Relaxed structures: P63/mmc Ti3Al(10-10) on Pm-3m HoRh(100)

3 cells of Ti3Al(10-10) on 7 of HoRh(100), with [1-21-3] along [012]; the film is strained by +2.5% and −2.3% in the plane and +0.1% along its normal. The learned potential PET-MAD placed the film on the substrate, for up to three pairs of terminations. DFT then relaxed up to 6 Å on each side of the interface, with the rest of the substrate held and the rest of the film rigid, and the same atoms of each slab alone.

The interface (18 Al, 28 Ho, 28 Rh and 54 Ti atoms), relaxed in r2SCAN+rVV10:
128
Lattice="3.3742 6.7485 0 -10.1227 3.3742 0 0 0 40.32" pbc="T T F"
Ho 0 0.001 6.94
Ho -6.748 3.375 6.94
Ho -3.374 3.375 6.94
Ho 0 3.375 6.94
Ho -6.748 6.749 6.94
Ho -3.374 6.749 6.94
Ho 0 6.749 6.94
Rh -1.69 1.685 8.523
Rh -8.438 5.06 8.523
Rh -5.064 5.06 8.523
Rh -1.69 5.06 8.523
Rh 1.685 5.06 8.523
Rh -5.064 8.434 8.523
Rh -1.69 8.434 8.523
Ho -10.119 3.377 10.316
Ho -6.745 3.377 10.316
Ho -3.37 3.378 10.316
Ho 0.004 3.378 10.316
Ho -6.745 6.752 10.316
Ho -3.37 6.752 10.316
Ho 0.004 6.752 10.316
Rh -5.061 1.687 12.026
Rh -1.687 1.687 12.026
Rh -8.436 5.061 12.026
Rh -5.061 5.061 12.026
Rh -1.687 5.061 12.026
Rh 1.687 5.061 12.026
Rh -5.061 8.436 12.026
Ho 0 0 13.714
Ho -6.748 3.374 13.714
Ho -3.374 3.374 13.714
Ho 0 3.374 13.714
Ho -6.748 6.748 13.714
Ho -3.374 6.748 13.714
Ho 0 6.748 13.714
Rh -8.436 5.062 15.347
Rh -1.716 1.754 15.383
Rh -5.031 4.995 15.383
Rh -1.705 5.114 15.432
Rh 1.732 5.094 15.387
Rh -5.105 8.408 15.387
Rh -1.671 8.386 15.431
Ho -6.819 3.218 16.97
Ho 0.07 3.535 16.968
Ho -0.113 0.143 17.075
Ho -6.633 6.615 17.063
Ho -3.373 3.377 17.168
Ho -3.392 6.646 17.168
Ho 0.018 6.856 17.165
Rh -8.425 5.071 18.41
Rh 1.977 4.94 18.559
Rh -5.354 8.557 18.559
Rh -1.262 2.328 18.94
Rh -5.48 4.43 18.933
Rh -1.494 5.259 18.912
Rh -1.878 8.247 18.911
Ti -3.183 1.975 20.249
Ti 1.297 3.19 20.23
Ti -8.062 3.573 20.232
Ti -3.571 4.796 20.249
Ti 0.708 5.948 20.302
Ti -4.086 7.572 20.308
Al -6.753 8.444 20.904
Ti -0.556 1.113 21
Ti -6.202 5.654 20.991
Al -5.604 2.865 21.113
Al -1.154 3.904 21.118
Ti -1.689 6.758 21.131
Ti -3.378 3.383 22.701
Ti 1.095 4.518 22.673
Al -8.439 5.071 22.659
Al -3.944 6.181 22.702
Al 0.561 7.334 22.703
Ti -4.476 9 22.674
Ti -0.857 2.471 23.506
Ti -5.899 4.298 23.504
Ti -1.389 5.39 23.531
Ti 3.113 6.498 23.463
Ti -6.495 7.018 23.461
Ti -1.993 8.127 23.53
Ti -3.112 1.944 25.184
Ti 1.387 3.069 25.184
Ti -8.143 3.698 25.183
Ti -3.644 4.822 25.183
Ti 0.855 5.947 25.183
Ti -4.236 7.568 25.184
Al -0.567 1.135 26.001
Ti -5.628 2.822 26.037
Ti -1.129 3.946 26.037
Al -6.19 5.634 26.001
Al -1.691 6.758 26.001
Ti -6.753 8.445 26.037
Ti -8.439 5.07 27.621
Ti -3.94 6.195 27.621
Ti 0.559 7.32 27.621
Al -3.377 3.383 27.656
Al 1.122 4.508 27.656
Al -4.502 9.007 27.656
Ti -0.832 2.574 28.474
Ti -5.923 4.195 28.474
Ti -1.424 5.32 28.474
Ti 3.075 6.444 28.474
Ti -6.456 7.073 28.474
Ti -1.957 8.198 28.474
Ti -3.082 2.005 30.163
Ti 1.417 3.129 30.163
Ti -8.176 3.636 30.164
Ti -3.677 4.76 30.164
Ti 0.822 5.885 30.164
Ti -4.207 7.628 30.163
Al -5.631 2.822 30.934
Al -1.132 3.946 30.934
Al -6.755 8.445 30.934
Ti -0.569 1.133 31.024
Ti -6.193 5.632 31.024
Ti -1.694 6.757 31.024
Ti -3.379 3.383 32.542
Ti 1.12 4.508 32.542
Ti -4.504 9.007 32.542
Al -8.443 5.071 32.661
Al -3.944 6.195 32.661
Al 0.555 7.32 32.661
Ti -0.878 2.602 33.325
Ti -5.887 4.164 33.323
Ti -1.388 5.289 33.323
Ti 3.111 6.414 33.323
Ti -6.501 7.101 33.325
Ti -2.002 8.225 33.325

The strained slab of P63/mmc Ti3Al(10-10) alone (18 Al and 54 Ti atoms), relaxed in r2SCAN+rVV10:
72
Lattice="3.3742 6.7485 0 -10.1227 3.3742 0 0 0 26.88" pbc="T T F"
Ti -3.073 1.901 6.931
Ti 1.426 3.025 6.931
Ti -8.178 3.748 6.932
Ti -3.68 4.873 6.932
Ti 0.819 5.998 6.932
Ti -4.197 7.524 6.931
Al -5.626 2.824 7.578
Al -1.127 3.949 7.578
Al -6.751 8.448 7.578
Ti -0.564 1.137 7.74
Ti -6.188 5.636 7.74
Ti -1.689 6.761 7.74
Ti -3.377 3.386 9.216
Ti 1.122 4.511 9.216
Ti -4.502 9.01 9.216
Al -8.437 5.074 9.319
Al -3.938 6.199 9.319
Al 0.561 7.324 9.319
Ti -0.857 2.506 10.114
Ti -5.895 4.268 10.114
Ti -1.396 5.393 10.114
Ti 3.103 6.518 10.113
Ti -6.481 7.005 10.114
Ti -1.982 8.13 10.114
Ti -3.108 1.947 11.796
Ti 1.391 3.072 11.796
Ti -8.14 3.7 11.795
Ti -3.641 4.825 11.795
Ti 0.858 5.95 11.795
Ti -4.233 7.57 11.796
Al -0.563 1.137 12.614
Ti -5.625 2.824 12.649
Ti -1.126 3.949 12.649
Al -6.187 5.636 12.614
Al -1.688 6.761 12.614
Ti -6.749 8.448 12.649
Ti -8.435 5.072 14.233
Ti -3.937 6.197 14.233
Ti 0.563 7.322 14.233
Al -3.374 3.385 14.268
Al 1.125 4.51 14.268
Al -4.498 9.009 14.268
Ti -0.829 2.577 15.086
Ti -5.92 4.197 15.087
Ti -1.421 5.322 15.087
Ti 3.078 6.447 15.087
Ti -6.453 7.076 15.086
Ti -1.954 8.2 15.086
Ti -3.079 2.007 16.775
Ti 1.42 3.132 16.775
Ti -8.173 3.638 16.777
Ti -3.674 4.763 16.777
Ti 0.825 5.888 16.777
Ti -4.203 7.631 16.775
Al -5.627 2.824 17.546
Al -1.128 3.949 17.546
Al -6.752 8.448 17.546
Ti -0.566 1.135 17.636
Ti -6.19 5.634 17.636
Ti -1.691 6.759 17.636
Ti -3.375 3.385 19.155
Ti 1.124 4.51 19.155
Ti -4.5 9.009 19.155
Al -8.44 5.073 19.273
Al -3.941 6.198 19.273
Al 0.559 7.322 19.273
Ti -0.874 2.604 19.937
Ti -5.884 4.167 19.935
Ti -1.385 5.291 19.935
Ti 3.114 6.416 19.935
Ti -6.498 7.103 19.937
Ti -1.999 8.228 19.937

The interface (18 Al, 28 Ho, 28 Rh and 54 Ti atoms), relaxed in r2SCAN+rVV10:
128
Lattice="3.3742 6.7485 0 -10.1227 3.3742 0 0 0 40.32" pbc="T T F"
Ho 0 0.001 6.875
Ho -6.748 3.375 6.875
Ho -3.374 3.375 6.875
Ho 0 3.375 6.875
Ho -6.748 6.749 6.875
Ho -3.374 6.749 6.875
Ho 0 6.749 6.875
Rh -1.69 1.685 8.457
Rh -8.438 5.06 8.457
Rh -5.064 5.06 8.457
Rh -1.69 5.06 8.457
Rh 1.685 5.06 8.457
Rh -5.064 8.434 8.457
Rh -1.69 8.434 8.457
Ho -10.119 3.377 10.25
Ho -6.745 3.377 10.25
Ho -3.37 3.378 10.25
Ho 0.004 3.378 10.25
Ho -6.745 6.752 10.25
Ho -3.37 6.752 10.25
Ho 0.004 6.752 10.25
Rh -5.061 1.687 11.961
Rh -1.687 1.687 11.961
Rh -8.436 5.061 11.961
Rh -5.061 5.061 11.961
Rh -1.687 5.061 11.961
Rh 1.687 5.061 11.961
Rh -5.061 8.436 11.961
Ho 0 0 13.648
Ho -6.748 3.374 13.648
Ho -3.374 3.374 13.648
Ho 0 3.374 13.648
Ho -6.748 6.748 13.648
Ho -3.374 6.748 13.648
Ho 0 6.748 13.648
Rh -8.442 5.062 15.246
Rh -1.732 1.768 15.321
Rh -5.029 5.002 15.326
Rh 1.709 5.093 15.286
Rh -5.092 8.395 15.305
Rh -1.697 5.123 15.369
Rh -1.676 8.389 15.38
Ho -6.817 3.22 16.911
Ho 0.058 3.521 16.889
Ho -0.118 0.095 16.955
Ho -6.656 6.596 17.022
Ho -3.379 6.619 17.137
Ho 0.037 6.896 17.132
Ho -3.404 3.424 17.165
Rh -8.519 4.99 18.269
Rh 1.932 4.977 18.4
Rh -5.328 8.559 18.471
Rh -1.304 2.276 18.848
Rh -1.916 8.332 18.795
Rh -5.612 4.55 18.909
Rh -1.298 5.21 18.868
Ti -3.182 1.875 20.117
Ti 1.408 3.168 20.07
Al -3.496 4.785 20.121
Al -7.958 3.622 20.164
Ti -4.021 7.602 20.175
Al 0.819 5.905 20.286
Ti -0.46 1.006 20.848
Ti -6.66 8.46 20.831
Ti -5.499 2.985 21.023
Ti -1.042 3.862 21.044
Ti -6.145 5.69 20.984
Ti -1.642 6.641 21.037
Ti -8.371 5.056 22.644
Ti 0.64 7.298 22.628
Ti -4.378 9.059 22.617
Ti -3.253 3.425 22.658
Ti 1.252 4.534 22.678
Ti -3.869 6.139 22.656
Al 3.192 6.474 23.42
Ti -0.745 2.533 23.488
Al -5.817 4.246 23.468
Al -1.301 5.343 23.47
Ti -6.357 7.058 23.496
Ti -1.873 8.165 23.473
Al -2.994 1.982 25.112
Al 1.505 3.107 25.112
Ti -8.056 3.669 25.077
Ti -3.557 4.794 25.077
Ti 0.942 5.919 25.077
Al -4.119 7.606 25.112
Ti -0.45 1.173 25.93
Ti -5.54 2.794 25.93
Ti -1.041 3.919 25.93
Ti -6.073 5.672 25.93
Ti -1.574 6.797 25.93
Ti -6.665 8.418 25.93
Ti -3.291 3.355 27.615
Ti 1.208 4.48 27.615
Ti -8.322 5.109 27.613
Ti -3.823 6.233 27.613
Ti 0.676 7.358 27.613
Ti -4.416 8.979 27.615
Al -0.746 2.546 28.432
Al -6.37 7.045 28.432
Al -1.871 8.169 28.432
Ti -5.807 4.233 28.468
Ti -1.308 5.357 28.468
Ti 3.191 6.482 28.468
Ti -2.996 1.984 30.05
Ti 1.503 3.109 30.05
Al -8.059 3.672 30.074
Al -3.56 4.796 30.074
Al 0.939 5.921 30.074
Ti -4.121 7.608 30.05
Ti -0.498 1.133 30.916
Ti -5.495 2.838 30.916
Ti -0.996 3.963 30.916
Ti -6.122 5.632 30.916
Ti -1.623 6.757 30.916
Ti -6.619 8.462 30.916
Ti -3.234 3.42 32.541
Ti 1.265 4.545 32.541
Ti -8.377 5.038 32.545
Ti -3.878 6.163 32.545
Ti 0.621 7.287 32.545
Ti -4.359 9.044 32.541
Ti -0.749 2.55 33.4
Al -5.81 4.233 33.359
Al -1.311 5.358 33.359
Al 3.188 6.483 33.359
Ti -6.372 7.048 33.4
Ti -1.873 8.173 33.4

The strained slab of P63/mmc Ti3Al(10-10) alone (18 Al and 54 Ti atoms), relaxed in r2SCAN+rVV10:
72
Lattice="3.3742 6.7485 0 -10.1227 3.3742 0 0 0 26.88" pbc="T T F"
Ti -3.009 2.013 6.803
Ti 1.49 3.138 6.804
Al -8.069 3.703 6.846
Al -3.57 4.827 6.846
Al 0.929 5.952 6.846
Ti -4.133 7.637 6.803
Ti -0.528 1.156 7.663
Ti -5.485 2.871 7.667
Ti -0.986 3.995 7.667
Ti -6.151 5.656 7.663
Ti -1.652 6.78 7.663
Ti -6.61 8.495 7.666
Ti -3.249 3.443 9.328
Ti 1.25 4.568 9.328
Ti -8.388 5.091 9.326
Ti -3.889 6.216 9.327
Ti 0.61 7.341 9.327
Ti -4.373 9.067 9.328
Al -5.818 4.268 10.107
Al -1.319 5.392 10.107
Al 3.18 6.517 10.107
Ti -0.756 2.582 10.174
Ti -6.38 7.08 10.174
Ti -1.881 8.205 10.174
Ti -8.067 3.704 11.745
Ti -3.568 4.829 11.745
Ti 0.931 5.954 11.745
Al -3.006 2.017 11.78
Al 1.494 3.142 11.78
Al -4.13 7.641 11.78
Ti -0.461 1.208 12.598
Ti -5.552 2.829 12.598
Ti -1.053 3.954 12.598
Ti -6.084 5.707 12.598
Ti -1.585 6.832 12.598
Ti -6.676 8.453 12.598
Ti -3.302 3.39 14.283
Ti 1.197 4.515 14.283
Ti -8.334 5.144 14.282
Ti -3.835 6.268 14.282
Ti 0.664 7.393 14.282
Ti -4.427 9.014 14.283
Al -0.757 2.581 15.1
Ti -5.819 4.268 15.136
Ti -1.32 5.393 15.136
Ti 3.179 6.517 15.136
Al -6.381 7.08 15.1
Al -1.882 8.204 15.1
Ti -3.008 2.019 16.719
Ti 1.491 3.144 16.719
Al -8.07 3.707 16.743
Al -3.571 4.832 16.743
Al 0.928 5.956 16.743
Ti -4.132 7.643 16.719
Ti -0.509 1.168 17.585
Ti -5.506 2.873 17.584
Ti -1.007 3.998 17.584
Ti -6.133 5.667 17.585
Ti -1.634 6.792 17.585
Ti -6.631 8.497 17.584
Ti -3.245 3.455 19.209
Ti 1.254 4.58 19.209
Ti -8.388 5.073 19.213
Ti -3.889 6.198 19.213
Ti 0.61 7.322 19.213
Ti -4.37 9.079 19.209
Al -5.821 4.268 20.027
Al -1.322 5.393 20.027
Al 3.177 6.518 20.027
Ti -0.76 2.585 20.069
Ti -6.383 7.084 20.069
Ti -1.885 8.208 20.069
